Relaxed structures from a DFT study of the etch step *Hf + *OH + HF(g) + H2O(g) → *Hf-F + H2O(g) + H2O(g) (HF turning OH into H2O, with H2O as the proton's relay) on hydroxylated monoclinic HfO2(001), with 7.6 bridging OH per nm²

They can include metastable forms and reference structures, such as a clean host or a free molecule. Learned potentials proposed many of the starting structures, and made any amorphous part.

A slab (FH19Hf32O73), relaxed in r2SCAN+rVV10 with the first 36 atoms held:
125
Lattice="10.179 0 0 0 10.3684 0 0 0 27.5" pbc="T T F"
H 3.292 1.962 6
H 8.381 1.962 6.001
H 3.289 7.146 6
H 8.379 7.145 6
O 3.831 1.323 6.473
O 8.92 1.323 6.473
O 3.829 6.508 6.472
O 8.919 6.507 6.472
H 0.565 0.193 6.641
H 5.654 0.192 6.641
H 0.564 5.377 6.64
H 5.653 5.374 6.643
O 4.339 3.886 6.775
O 9.429 3.885 6.775
O 4.34 9.069 6.774
O 9.429 9.069 6.774
O 1.188 0.791 7.1
O 6.277 0.791 7.099
O 1.187 5.975 7.099
O 6.276 5.973 7.1
Hf 2.993 4.966 7.691
Hf 8.083 4.966 7.691
Hf 2.994 10.15 7.691
Hf 8.083 10.15 7.691
Hf 5.069 2.405 7.925
Hf 10.159 2.406 7.924
Hf 5.069 7.59 7.924
Hf 10.158 7.59 7.924
O 1.733 3.438 8.218
O 6.823 3.437 8.218
O 1.733 8.621 8.218
O 6.823 8.621 8.218
O 3.591 1.225 9.029
O 8.681 1.225 9.029
O 3.591 6.409 9.028
O 8.681 6.409 9.028
O 4.031 3.888 9.318
O 9.127 3.887 9.311
O 4.033 9.07 9.311
O 9.124 9.071 9.309
O 0.814 1.646 9.834
O 5.905 1.642 9.831
O 0.817 6.826 9.837
O 5.903 6.827 9.834
Hf 2.458 2.776 10.208
Hf 7.553 2.771 10.198
Hf 2.465 7.956 10.205
Hf 7.553 7.952 10.198
Hf 4.696 0.22 10.653
Hf 9.788 0.217 10.65
Hf 4.696 5.405 10.657
Hf 9.801 5.395 10.66
O 6.388 4.263 10.937
O 1.299 9.445 10.941
O 6.382 9.44 10.94
O 1.305 4.257 10.965
O 3.124 1.332 11.601
O 8.221 1.326 11.589
O 3.127 6.512 11.607
O 8.225 6.507 11.598
O 3.625 3.848 11.895
O 8.716 3.835 11.871
O 3.62 9.023 11.878
O 8.705 9.022 11.866
O 0.363 0.903 12.527
O 5.446 0.908 12.522
O 0.366 6.077 12.547
O 5.455 6.092 12.531
Hf 7.136 4.936 12.808
Hf 2.055 10.132 12.815
Hf 7.139 10.137 12.803
Hf 2.078 4.956 12.859
Hf 4.274 2.404 13.278
Hf 9.393 2.403 13.265
Hf 4.284 7.578 13.283
Hf 9.367 7.573 13.256
O 0.883 3.498 13.634
O 5.964 3.473 13.592
O 0.846 8.691 13.604
O 5.938 8.714 13.635
O 7.823 1.271 14.15
O 2.697 1.287 14.176
O 2.72 6.486 14.197
O 7.764 6.462 14.168
O 8.264 3.942 14.421
O 3.162 9.135 14.437
O 8.26 9.125 14.428
O 3.194 3.975 14.501
O 5.012 1.704 15.231
O 10.028 6.959 15.24
O 10.09 1.753 15.279
O 4.995 6.964 15.272
Hf 6.771 2.73 15.497
Hf 1.64 7.922 15.511
Hf 6.784 7.911 15.501
Hf 1.683 2.778 15.558
Hf 3.735 0.21 15.772
Hf 8.843 0.204 15.771
Hf 8.815 5.379 15.788
Hf 3.734 5.455 15.954
O 5.574 4.297 16.235
O 0.445 4.4 16.312
O 0.472 9.579 16.359
O 5.586 9.622 16.411
O 2.379 1.249 16.725
O 7.444 1.228 16.69
H 1.074 5.094 16.657
O 2.139 6.398 16.675
O 7.508 6.493 16.735
H 1.114 10.256 16.674
H 6.246 10.327 16.653
H 6.077 4.776 16.913
O 2.994 8.927 16.914
O 2.871 3.817 17.035
O 7.983 3.808 16.98
O 8.027 9.004 17.005
H 8.68 8.349 17.274
H 8.534 3.187 17.463
H 3.389 3.211 17.568
H 5.435 8.732 17.738
H 2.765 8.887 17.845
F 4.537 6.011 17.884
H 5.01 7.019 18.16
H 6.505 7.856 18.471
O 5.55 8.034 18.465

A slab (FH19Hf32O73), relaxed in r2SCAN+rVV10 with the first 36 atoms held:
125
Lattice="10.179 0 0 0 10.3684 0 0 0 27.5" pbc="T T F"
H 3.292 1.962 6
H 8.381 1.962 6.001
H 3.289 7.146 6
H 8.379 7.145 6
O 3.831 1.323 6.473
O 8.92 1.323 6.473
O 3.829 6.508 6.472
O 8.919 6.507 6.472
H 0.565 0.193 6.641
H 5.654 0.192 6.641
H 0.564 5.377 6.64
H 5.653 5.374 6.643
O 4.339 3.886 6.775
O 9.429 3.885 6.775
O 4.34 9.069 6.774
O 9.429 9.069 6.774
O 1.188 0.791 7.1
O 6.277 0.791 7.099
O 1.187 5.975 7.099
O 6.276 5.973 7.1
Hf 2.993 4.966 7.691
Hf 8.083 4.966 7.691
Hf 2.994 10.15 7.691
Hf 8.083 10.15 7.691
Hf 5.069 2.405 7.925
Hf 10.159 2.406 7.924
Hf 5.069 7.59 7.924
Hf 10.158 7.59 7.924
O 1.733 3.438 8.218
O 6.823 3.437 8.218
O 1.733 8.621 8.218
O 6.823 8.621 8.218
O 3.591 1.225 9.029
O 8.681 1.225 9.029
O 3.591 6.409 9.028
O 8.681 6.409 9.028
O 4.032 3.888 9.316
O 9.127 3.887 9.314
O 4.033 9.071 9.31
O 9.124 9.072 9.309
O 0.814 1.645 9.833
O 5.902 1.649 9.84
O 0.816 6.826 9.837
O 5.899 6.835 9.838
Hf 2.458 2.776 10.205
Hf 7.553 2.772 10.202
Hf 2.464 7.956 10.203
Hf 7.553 7.954 10.197
Hf 4.696 0.216 10.655
Hf 9.787 0.218 10.652
Hf 4.7 5.402 10.654
Hf 9.799 5.398 10.66
O 6.402 4.278 10.924
O 1.296 9.442 10.943
O 6.387 9.445 10.938
O 1.304 4.259 10.961
O 3.126 1.333 11.599
O 8.219 1.327 11.596
O 3.129 6.51 11.605
O 8.224 6.51 11.594
O 3.627 3.845 11.888
O 8.72 3.837 11.883
O 3.618 9.02 11.87
O 8.707 9.025 11.868
O 0.366 0.907 12.526
O 5.432 0.882 12.539
O 0.364 6.084 12.546
O 5.449 6.072 12.537
Hf 7.142 4.937 12.81
Hf 2.074 4.957 12.849
Hf 2.058 10.132 12.814
Hf 7.137 10.13 12.81
Hf 4.28 2.404 13.269
Hf 9.393 2.397 13.27
Hf 4.28 7.572 13.276
Hf 9.365 7.583 13.257
O 6.002 3.429 13.548
O 0.879 3.502 13.631
O 0.843 8.702 13.617
O 5.949 8.684 13.619
O 2.71 1.285 14.175
O 7.817 1.268 14.165
O 2.708 6.48 14.194
O 7.789 6.454 14.158
O 3.162 9.139 14.422
O 8.252 9.127 14.431
O 8.276 3.932 14.461
O 3.197 3.972 14.481
O 5.012 1.74 15.26
O 10.103 1.749 15.268
O 4.979 6.964 15.255
O 10.043 6.964 15.256
Hf 6.772 2.722 15.494
Hf 1.696 2.765 15.542
Hf 1.652 7.944 15.529
Hf 6.753 7.942 15.529
Hf 3.75 0.196 15.782
Hf 8.851 0.202 15.782
Hf 8.841 5.405 15.767
Hf 3.736 5.45 15.915
O 5.628 4.387 16.128
O 0.458 4.389 16.324
O 5.586 9.59 16.331
H 6.219 5.111 16.435
O 0.485 9.591 16.354
O 2.409 1.273 16.721
O 7.523 1.303 16.722
H 1.081 5.057 16.708
O 2.205 6.434 16.696
O 7.443 6.43 16.693
H 1.118 10.213 16.772
H 6.209 10.194 16.783
O 2.913 3.819 17.022
O 2.948 8.981 16.963
O 8.012 9.007 16.981
O 7.983 3.871 17.084
H 8.581 3.189 17.41
H 3.393 3.144 17.505
H 3.462 8.352 17.478
H 8.551 8.38 17.467
F 4.615 6.052 17.892
H 7.047 4.536 18.26
H 5.447 5.535 18.362
O 6.4 4.907 18.94
H 6.049 4.15 19.419

A slab (FH19Hf32O73), relaxed in r2SCAN+rVV10 with the first 36 atoms held:
125
Lattice="10.179 0 0 0 10.3684 0 0 0 27.5" pbc="T T F"
H 3.292 1.962 6
H 8.381 1.962 6.001
H 3.289 7.146 6
H 8.379 7.145 6
O 3.831 1.323 6.473
O 8.92 1.323 6.473
O 3.829 6.508 6.472
O 8.919 6.507 6.472
H 0.565 0.193 6.641
H 5.654 0.192 6.641
H 0.564 5.377 6.64
H 5.653 5.374 6.643
O 4.339 3.886 6.775
O 9.429 3.885 6.775
O 4.34 9.069 6.774
O 9.429 9.069 6.774
O 1.188 0.791 7.1
O 6.277 0.791 7.099
O 1.187 5.975 7.099
O 6.276 5.973 7.1
Hf 2.993 4.966 7.691
Hf 8.083 4.966 7.691
Hf 2.994 10.15 7.691
Hf 8.083 10.15 7.691
Hf 5.069 2.405 7.925
Hf 10.159 2.406 7.924
Hf 5.069 7.59 7.924
Hf 10.158 7.59 7.924
O 1.733 3.438 8.218
O 6.823 3.437 8.218
O 1.733 8.621 8.218
O 6.823 8.621 8.218
O 3.591 1.225 9.029
O 8.681 1.225 9.029
O 3.591 6.409 9.028
O 8.681 6.409 9.028
O 4.034 3.887 9.311
O 9.124 3.887 9.309
O 4.037 9.071 9.312
O 9.12 9.07 9.32
O 0.815 1.641 9.834
O 5.906 1.642 9.835
O 0.817 6.826 9.829
O 5.903 6.829 9.835
Hf 2.463 2.77 10.2
Hf 7.553 2.773 10.201
Hf 2.463 7.955 10.199
Hf 7.547 7.958 10.208
Hf 4.709 0.215 10.658
Hf 9.788 0.219 10.656
Hf 4.697 5.401 10.653
Hf 9.787 5.405 10.653
O 1.293 4.257 10.944
O 6.385 4.258 10.943
O 1.297 9.441 10.943
O 6.395 9.444 10.96
O 3.136 1.325 11.597
O 8.219 1.328 11.599
O 3.131 6.515 11.593
O 8.217 6.515 11.6
O 3.616 3.84 11.873
O 8.71 3.843 11.868
O 3.628 9.023 11.875
O 8.712 9.03 11.907
O 0.368 0.907 12.526
O 5.458 0.897 12.54
O 0.361 6.095 12.526
O 5.451 6.088 12.53
Hf 2.051 4.947 12.815
Hf 7.143 4.949 12.815
Hf 2.05 10.123 12.816
Hf 7.16 10.139 12.848
Hf 4.271 2.388 13.264
Hf 9.382 2.403 13.263
Hf 4.296 7.587 13.265
Hf 9.371 7.58 13.287
O 0.854 3.523 13.629
O 5.934 3.508 13.615
O 0.864 8.676 13.616
O 5.975 8.68 13.629
O 2.688 1.27 14.167
O 7.82 1.294 14.178
O 2.732 6.454 14.161
O 7.791 6.467 14.178
O 3.167 3.936 14.441
O 8.25 3.951 14.419
O 3.177 9.117 14.43
O 8.281 9.143 14.527
O 4.968 1.757 15.24
O 10.087 1.773 15.246
O 5.01 6.942 15.275
O 10.105 6.898 15.253
Hf 6.737 2.748 15.511
Hf 1.691 7.918 15.518
Hf 1.681 2.76 15.555
Hf 6.755 7.955 15.554
Hf 3.728 0.209 15.786
Hf 3.757 5.387 15.784
Hf 8.835 5.378 15.782
Hf 8.86 0.28 15.871
O 5.582 4.397 16.336
O 0.476 9.495 16.29
O 5.558 9.588 16.325
O 0.477 4.389 16.356
H 6.186 10.312 16.604
O 7.292 1.2 16.663
O 2.424 1.316 16.724
O 2.412 6.463 16.712
O 7.52 6.487 16.728
H 1.102 5.003 16.793
H 6.204 4.993 16.798
H 1.016 10.016 16.908
O 8.023 3.778 16.961
O 2.93 3.859 17.005
O 2.901 9.023 16.995
O 8.002 9.026 17.128
H 8.624 8.313 17.321
H 3.459 3.189 17.447
H 8.59 3.162 17.436
H 3.447 8.376 17.448
F 9.613 1.006 17.895
H 7.783 9.746 18.533
H 8.899 0.639 18.626
O 7.997 0.023 19.289
H 8.385 9.87 19.999

A slab (FH15Hf32O71), relaxed in r2SCAN+rVV10 with the first 36 atoms held:
119
Lattice="10.179 0 0 0 10.3684 0 0 0 27.5" pbc="T T F"
H 3.292 1.962 6
H 8.381 1.962 6.001
H 3.289 7.146 6
H 8.379 7.145 6
O 3.831 1.323 6.473
O 8.92 1.323 6.473
O 3.829 6.508 6.472
O 8.919 6.507 6.472
H 0.565 0.193 6.641
H 5.654 0.192 6.641
H 0.564 5.377 6.64
H 5.653 5.374 6.643
O 4.339 3.886 6.775
O 9.429 3.885 6.775
O 4.34 9.069 6.774
O 9.429 9.069 6.774
O 1.188 0.791 7.1
O 6.277 0.791 7.099
O 1.187 5.975 7.099
O 6.276 5.973 7.1
Hf 2.993 4.966 7.691
Hf 8.083 4.966 7.691
Hf 2.994 10.15 7.691
Hf 8.083 10.15 7.691
Hf 5.069 2.405 7.925
Hf 10.159 2.406 7.924
Hf 5.069 7.59 7.924
Hf 10.158 7.59 7.924
O 1.733 3.438 8.218
O 6.823 3.437 8.218
O 1.733 8.621 8.218
O 6.823 8.621 8.218
O 3.591 1.225 9.029
O 8.681 1.225 9.029
O 3.591 6.409 9.028
O 8.681 6.409 9.028
O 4.034 3.887 9.313
O 9.123 3.887 9.313
O 4.034 9.071 9.313
O 9.123 9.072 9.312
O 0.816 1.642 9.834
O 5.905 1.641 9.833
O 0.816 6.826 9.832
O 5.905 6.826 9.834
Hf 2.463 2.771 10.203
Hf 7.551 2.771 10.203
Hf 2.461 7.956 10.202
Hf 7.552 7.955 10.202
Hf 4.699 0.218 10.656
Hf 9.789 0.218 10.656
Hf 4.7 5.402 10.656
Hf 9.79 5.402 10.654
O 1.298 4.256 10.947
O 1.296 9.442 10.949
O 6.386 9.44 10.948
O 6.385 4.255 10.951
O 3.131 1.327 11.599
O 8.219 1.328 11.597
O 3.13 6.512 11.596
O 8.219 6.51 11.596
O 3.624 3.838 11.88
O 8.711 3.842 11.879
O 3.621 9.025 11.879
O 8.711 9.023 11.877
O 0.363 0.908 12.534
O 5.455 0.906 12.532
O 0.366 6.09 12.527
O 5.451 6.089 12.534
Hf 2.057 4.948 12.82
Hf 7.143 4.948 12.824
Hf 2.055 10.133 12.823
Hf 7.145 10.13 12.818
Hf 4.289 2.397 13.277
Hf 9.379 2.407 13.271
Hf 4.283 7.584 13.272
Hf 9.378 7.58 13.272
O 0.861 3.512 13.627
O 5.951 3.505 13.634
O 0.857 8.695 13.626
O 5.947 8.695 13.627
O 2.714 1.28 14.174
O 7.807 1.28 14.17
O 2.71 6.464 14.169
O 7.797 6.469 14.168
O 3.173 3.945 14.443
O 8.262 3.952 14.447
O 3.169 9.13 14.444
O 8.265 9.125 14.443
O 5.01 1.744 15.274
O 10.087 1.763 15.265
O 4.998 6.944 15.26
O 10.089 6.931 15.258
Hf 1.678 2.766 15.547
Hf 6.77 2.759 15.55
Hf 1.668 7.945 15.547
Hf 6.757 7.94 15.541
Hf 3.744 0.211 15.8
Hf 8.845 0.222 15.772
Hf 3.744 5.402 15.792
Hf 8.823 5.412 15.804
O 0.47 4.393 16.344
O 5.567 4.394 16.333
O 0.473 9.588 16.323
O 5.572 9.573 16.365
O 2.402 1.303 16.719
O 7.496 1.273 16.721
O 2.402 6.484 16.717
O 7.444 6.474 16.703
H 1.088 4.99 16.813
H 6.186 5.009 16.781
H 1.087 10.172 16.812
H 6.201 10.212 16.762
F 8.015 9.029 16.918
O 8 3.845 17
O 2.913 3.857 16.999
O 2.906 9.038 17
H 3.438 3.215 17.481
H 8.538 3.216 17.487
H 3.416 8.398 17.501

A slab (FH15Hf32O71), relaxed in r2SCAN+rVV10 with the first 36 atoms held:
119
Lattice="10.179 0 0 0 10.3684 0 0 0 27.5" pbc="T T F"
H 3.292 1.962 6
H 8.381 1.962 6.001
H 3.289 7.146 6
H 8.379 7.145 6
O 3.831 1.323 6.473
O 8.92 1.323 6.473
O 3.829 6.508 6.472
O 8.919 6.507 6.472
H 0.565 0.193 6.641
H 5.654 0.192 6.641
H 0.564 5.377 6.64
H 5.653 5.374 6.643
O 4.339 3.886 6.775
O 9.429 3.885 6.775
O 4.34 9.069 6.774
O 9.429 9.069 6.774
O 1.188 0.791 7.1
O 6.277 0.791 7.099
O 1.187 5.975 7.099
O 6.276 5.973 7.1
Hf 2.993 4.966 7.691
Hf 8.083 4.966 7.691
Hf 2.994 10.15 7.691
Hf 8.083 10.15 7.691
Hf 5.069 2.405 7.925
Hf 10.159 2.406 7.924
Hf 5.069 7.59 7.924
Hf 10.158 7.59 7.924
O 1.733 3.438 8.218
O 6.823 3.437 8.218
O 1.733 8.621 8.218
O 6.823 8.621 8.218
O 3.591 1.225 9.029
O 8.681 1.225 9.029
O 3.591 6.409 9.028
O 8.681 6.409 9.028
O 4.032 3.886 9.315
O 9.124 3.887 9.313
O 4.033 9.071 9.312
O 9.123 9.071 9.313
O 0.818 1.638 9.83
O 5.905 1.642 9.833
O 0.819 6.821 9.828
O 5.904 6.827 9.833
Hf 2.461 2.77 10.204
Hf 7.553 2.77 10.203
Hf 2.463 7.954 10.201
Hf 7.551 7.956 10.202
Hf 4.699 0.219 10.655
Hf 9.789 0.218 10.656
Hf 4.7 5.401 10.655
Hf 9.79 5.404 10.655
O 6.39 4.257 10.944
O 6.386 9.443 10.946
O 1.292 4.25 10.956
O 1.292 9.435 10.953
O 3.13 1.328 11.6
O 8.221 1.328 11.601
O 3.131 6.511 11.596
O 8.221 6.512 11.596
O 3.619 3.843 11.884
O 8.717 3.837 11.882
O 3.62 9.025 11.877
O 8.71 9.026 11.88
O 0.372 0.917 12.524
O 5.454 0.909 12.531
O 0.37 6.103 12.523
O 5.456 6.087 12.525
Hf 2.05 4.945 12.825
Hf 7.147 4.949 12.817
Hf 2.055 10.13 12.82
Hf 7.144 10.131 12.82
Hf 4.288 2.4 13.278
Hf 9.384 2.399 13.278
Hf 4.291 7.581 13.266
Hf 9.371 7.583 13.277
O 0.852 3.518 13.647
O 5.947 3.518 13.622
O 0.842 8.723 13.645
O 5.949 8.69 13.615
O 2.703 1.272 14.178
O 7.808 1.279 14.178
O 2.705 6.471 14.166
O 7.794 6.464 14.168
O 8.262 3.941 14.445
O 3.188 9.105 14.447
O 8.248 9.131 14.448
O 3.169 3.947 14.457
O 5.005 1.769 15.246
O 10.097 6.915 15.238
O 10.118 1.712 15.285
O 4.999 6.935 15.257
Hf 6.754 2.78 15.543
Hf 1.687 7.922 15.521
Hf 6.75 7.954 15.544
Hf 1.683 2.773 15.578
Hf 3.732 0.231 15.778
Hf 8.805 0.234 15.795
Hf 3.737 5.409 15.804
Hf 8.831 5.404 15.792
O 5.564 4.402 16.344
F 0.328 9.44 16.29
O 5.545 9.588 16.307
O 0.462 4.386 16.361
O 7.475 1.318 16.72
O 2.342 6.458 16.692
O 7.505 6.508 16.719
O 2.503 1.387 16.754
H 1.087 5.008 16.792
H 6.177 4.987 16.83
H 6.146 10.158 16.824
O 2.915 3.9 17.033
O 7.99 3.868 17.005
O 2.766 9.108 16.953
O 7.963 9.069 17.02
H 3.445 3.218 17.453
H 8.522 3.227 17.482
H 8.472 8.394 17.477
H 2.245 9.504 17.657

A slab (FH15Hf32O71), relaxed in r2SCAN+rVV10 with the first 36 atoms held:
119
Lattice="10.179 0 0 0 10.3684 0 0 0 27.5" pbc="T T F"
H 3.29 1.96 6
H 8.38 1.96 6
H 3.29 7.15 6
H 8.38 7.15 6
O 3.83 1.32 6.47
O 8.92 1.32 6.47
O 3.83 6.51 6.47
O 8.92 6.51 6.47
H 0.56 0.19 6.64
H 5.65 0.19 6.64
H 0.56 5.38 6.64
H 5.65 5.37 6.64
O 4.34 3.89 6.77
O 9.43 3.88 6.77
O 4.34 9.07 6.77
O 9.43 9.07 6.77
O 1.19 0.79 7.1
O 6.28 0.79 7.1
O 1.19 5.98 7.1
O 6.28 5.97 7.1
Hf 2.99 4.97 7.69
Hf 8.08 4.97 7.69
Hf 2.99 10.15 7.69
Hf 8.08 10.15 7.69
Hf 5.07 2.41 7.92
Hf 10.16 2.41 7.92
Hf 5.07 7.59 7.92
Hf 10.16 7.59 7.92
O 1.73 3.44 8.22
O 6.82 3.44 8.22
O 1.73 8.62 8.22
O 6.82 8.62 8.22
O 3.59 1.22 9.03
O 8.68 1.22 9.03
O 3.59 6.41 9.03
O 8.68 6.41 9.03
O 4.033 3.886 9.309
O 9.121 3.886 9.31
O 4.033 9.068 9.31
O 9.123 9.069 9.31
O 0.815 1.642 9.833
O 5.904 1.642 9.83
O 0.816 6.823 9.83
O 5.906 6.822 9.831
Hf 2.463 2.769 10.203
Hf 7.551 2.769 10.202
Hf 2.461 7.955 10.202
Hf 7.553 7.953 10.202
Hf 4.699 0.217 10.654
Hf 9.789 0.217 10.654
Hf 4.7 5.401 10.654
Hf 9.79 5.401 10.654
O 1.298 4.255 10.947
O 1.296 9.441 10.948
O 6.385 9.44 10.947
O 6.385 4.253 10.951
O 3.13 1.325 11.598
O 8.219 1.326 11.596
O 3.13 6.51 11.596
O 8.219 6.508 11.596
O 3.624 3.836 11.879
O 8.711 3.84 11.878
O 3.621 9.024 11.878
O 8.71 9.021 11.876
O 0.362 0.907 12.533
O 5.456 0.906 12.53
O 0.366 6.089 12.526
O 5.451 6.088 12.532
Hf 2.057 4.947 12.819
Hf 7.143 4.947 12.823
Hf 2.054 10.132 12.822
Hf 7.145 10.129 12.817
Hf 4.289 2.396 13.276
Hf 9.38 2.405 13.27
Hf 4.283 7.583 13.271
Hf 9.378 7.578 13.271
O 0.86 3.511 13.627
O 5.951 3.504 13.634
O 0.857 8.693 13.625
O 5.947 8.694 13.626
O 2.714 1.279 14.173
O 7.807 1.279 14.17
O 2.71 6.463 14.169
O 7.797 6.468 14.167
O 3.173 3.943 14.442
O 8.262 3.952 14.446
O 3.169 9.128 14.443
O 8.265 9.125 14.442
O 5.01 1.742 15.273
O 10.087 1.761 15.263
O 4.999 6.942 15.258
O 10.09 6.929 15.257
Hf 1.679 2.764 15.546
Hf 6.77 2.757 15.548
Hf 1.668 7.943 15.546
Hf 6.757 7.939 15.539
Hf 3.744 0.209 15.799
Hf 8.845 0.221 15.771
Hf 3.744 5.4 15.791
Hf 8.823 5.41 15.803
O 0.47 4.391 16.343
O 5.567 4.393 16.332
O 0.473 9.586 16.323
O 5.571 9.571 16.364
O 2.402 1.301 16.718
O 7.496 1.272 16.72
O 2.401 6.483 16.716
O 7.443 6.471 16.702
H 1.087 4.987 16.814
H 6.185 5.008 16.779
H 1.086 10.169 16.812
H 6.201 10.21 16.761
F 8.015 9.027 16.917
O 8 3.843 16.999
O 2.912 3.856 16.998
O 2.905 9.037 16.999
H 3.438 3.214 17.481
H 8.538 3.214 17.486
H 3.415 8.397 17.501

A slab (FH15Hf32O71), relaxed in r2SCAN+rVV10 with the first 36 atoms held:
119
Lattice="10.179 0 0 0 10.3684 0 0 0 27.5" pbc="T T F"
H 3.29 1.96 6
H 8.38 1.96 6
H 3.29 7.15 6
H 8.38 7.15 6
O 3.83 1.32 6.47
O 8.92 1.32 6.47
O 3.83 6.51 6.47
O 8.92 6.51 6.47
H 0.56 0.19 6.64
H 5.65 0.19 6.64
H 0.56 5.38 6.64
H 5.65 5.37 6.64
O 4.34 3.89 6.77
O 9.43 3.88 6.77
O 4.34 9.07 6.77
O 9.43 9.07 6.77
O 1.19 0.79 7.1
O 6.28 0.79 7.1
O 1.19 5.98 7.1
O 6.28 5.97 7.1
Hf 2.99 4.97 7.69
Hf 8.08 4.97 7.69
Hf 2.99 10.15 7.69
Hf 8.08 10.15 7.69
Hf 5.07 2.41 7.92
Hf 10.16 2.41 7.92
Hf 5.07 7.59 7.92
Hf 10.16 7.59 7.92
O 1.73 3.44 8.22
O 6.82 3.44 8.22
O 1.73 8.62 8.22
O 6.82 8.62 8.22
O 3.59 1.22 9.03
O 8.68 1.22 9.03
O 3.59 6.41 9.03
O 8.68 6.41 9.03
O 4.032 3.886 9.311
O 9.121 3.887 9.31
O 4.034 9.068 9.309
O 9.122 9.069 9.31
O 0.815 1.642 9.832
O 5.905 1.641 9.827
O 0.817 6.821 9.829
O 5.906 6.821 9.83
Hf 2.463 2.769 10.204
Hf 7.551 2.769 10.202
Hf 2.462 7.954 10.202
Hf 7.552 7.954 10.202
Hf 4.7 0.217 10.652
Hf 9.789 0.217 10.652
Hf 4.699 5.401 10.655
Hf 9.79 5.402 10.654
O 6.385 4.254 10.95
O 1.298 9.442 10.943
O 6.384 9.438 10.947
O 1.295 4.252 10.951
O 3.13 1.325 11.599
O 8.219 1.326 11.598
O 3.13 6.51 11.598
O 8.219 6.509 11.598
O 3.62 3.837 11.882
O 8.713 3.838 11.879
O 3.624 9.023 11.874
O 8.709 9.022 11.876
O 0.366 0.911 12.527
O 5.459 0.912 12.522
O 0.366 6.094 12.524
O 5.455 6.093 12.529
Hf 2.053 4.945 12.82
Hf 7.144 4.946 12.821
Hf 2.056 10.132 12.817
Hf 7.145 10.133 12.816
Hf 4.286 2.39 13.279
Hf 9.385 2.402 13.273
Hf 4.293 7.587 13.27
Hf 9.372 7.579 13.272
O 0.854 3.519 13.636
O 5.942 3.515 13.63
O 0.852 8.697 13.616
O 5.943 8.703 13.63
O 2.703 1.276 14.178
O 7.81 1.279 14.174
O 2.709 6.469 14.17
O 7.794 6.464 14.172
O 8.26 3.943 14.443
O 3.167 9.128 14.435
O 8.253 9.133 14.442
O 3.173 3.945 14.452
O 5.014 1.735 15.249
O 10.101 6.914 15.248
O 10.11 1.733 15.272
O 5.006 6.94 15.263
Hf 6.757 2.765 15.54
Hf 1.692 7.924 15.512
Hf 6.763 7.957 15.549
Hf 1.685 2.77 15.566
Hf 3.723 0.221 15.809
Hf 8.826 0.236 15.785
Hf 3.749 5.403 15.796
Hf 8.83 5.401 15.793
F 0.403 9.492 16.202
O 5.566 4.394 16.341
O 0.463 4.387 16.359
O 5.544 9.567 16.366
O 7.483 1.303 16.715
O 2.489 1.387 16.74
O 2.401 6.489 16.712
O 7.502 6.503 16.723
H 1.083 4.977 16.832
H 6.182 4.973 16.831
H 6.163 10.161 16.834
O 2.91 3.904 17.026
O 7.99 3.859 17.001
O 2.825 9.053 16.979
O 8.017 9.06 17.005
H 3.422 3.223 17.472
H 8.518 3.221 17.487
H 3.325 8.424 17.506
H 8.513 8.392 17.483

A slab (FH15Hf32O71), relaxed in r2SCAN+rVV10 with the first 36 atoms held:
119
Lattice="10.179 0 0 0 10.3684 0 0 0 27.5" pbc="T T F"
H 3.292 1.962 6
H 8.381 1.962 6.001
H 3.289 7.146 6
H 8.379 7.145 6
O 3.831 1.323 6.473
O 8.92 1.323 6.473
O 3.829 6.508 6.472
O 8.919 6.507 6.472
H 0.565 0.193 6.641
H 5.654 0.192 6.641
H 0.564 5.377 6.64
H 5.653 5.374 6.643
O 4.339 3.886 6.775
O 9.429 3.885 6.775
O 4.34 9.069 6.774
O 9.429 9.069 6.774
O 1.188 0.791 7.1
O 6.277 0.791 7.099
O 1.187 5.975 7.099
O 6.276 5.973 7.1
Hf 2.993 4.966 7.691
Hf 8.083 4.966 7.691
Hf 2.994 10.15 7.691
Hf 8.083 10.15 7.691
Hf 5.069 2.405 7.925
Hf 10.159 2.406 7.924
Hf 5.069 7.59 7.924
Hf 10.158 7.59 7.924
O 1.733 3.438 8.218
O 6.823 3.437 8.218
O 1.733 8.621 8.218
O 6.823 8.621 8.218
O 3.591 1.225 9.029
O 8.681 1.225 9.029
O 3.591 6.409 9.028
O 8.681 6.409 9.028
O 4.032 3.884 9.312
O 9.124 3.886 9.309
O 4.038 9.071 9.313
O 9.115 9.066 9.338
O 0.821 1.629 9.825
O 5.908 1.643 9.828
O 0.826 6.818 9.81
O 5.905 6.829 9.833
Hf 2.461 2.767 10.201
Hf 7.554 2.773 10.198
Hf 2.459 7.959 10.194
Hf 7.539 7.962 10.222
Hf 4.7 5.397 10.65
Hf 9.785 5.417 10.647
Hf 4.72 0.214 10.657
Hf 9.787 0.223 10.664
O 1.285 4.251 10.944
O 6.383 4.251 10.947
O 1.28 9.421 10.963
O 6.415 9.46 10.965
O 3.147 1.326 11.597
O 8.226 1.338 11.597
O 3.138 6.522 11.586
O 8.22 6.527 11.607
O 3.613 3.844 11.88
O 8.711 3.861 11.868
O 3.62 9.031 11.872
O 8.715 9.055 11.98
O 0.393 0.941 12.502
O 5.477 0.906 12.529
O 0.385 6.14 12.488
O 5.456 6.087 12.516
Hf 2.043 4.942 12.813
Hf 7.142 4.943 12.822
Hf 2.049 10.127 12.825
Hf 7.17 10.159 12.891
Hf 9.39 2.42 13.244
Hf 4.269 7.57 13.232
Hf 4.277 2.377 13.263
Hf 9.388 7.569 13.316
O 0.855 3.55 13.641
O 5.932 3.515 13.63
O 5.968 8.672 13.581
O 0.833 8.734 13.677
O 2.71 1.253 14.169
O 7.85 1.328 14.165
O 2.724 6.434 14.151
O 7.781 6.459 14.183
O 8.262 3.967 14.443
O 3.184 9.095 14.439
O 3.175 3.91 14.457
O 8.248 9.143 14.716
O 5.012 1.701 15.205
O 10.141 1.757 15.18
O 10.163 6.796 15.173
O 4.999 6.887 15.207
Hf 6.762 2.715 15.499
Hf 1.696 7.898 15.532
Hf 6.693 7.909 15.473
Hf 1.708 2.76 15.569
Hf 3.769 0.183 15.8
Hf 3.751 5.363 15.788
Hf 8.824 5.417 15.824
Hf 9 0.363 15.971
O 5.562 4.35 16.339
O 0.442 4.349 16.38
O 0.36 9.277 16.41
O 5.655 9.536 16.37
O 7.294 1.146 16.641
H 6.279 10.308 16.579
O 2.503 1.335 16.709
O 2.442 6.465 16.716
O 7.647 6.724 16.746
H 1.056 4.913 16.886
O 7.967 3.809 16.985
O 2.902 3.872 17.035
H 6.123 4.74 17.025
O 2.908 9.024 16.995
H 0.783 9.672 17.189
H 3.398 3.195 17.502
H 8.477 3.242 17.574
H 3.375 8.396 17.55
F 9.65 0.847 17.756
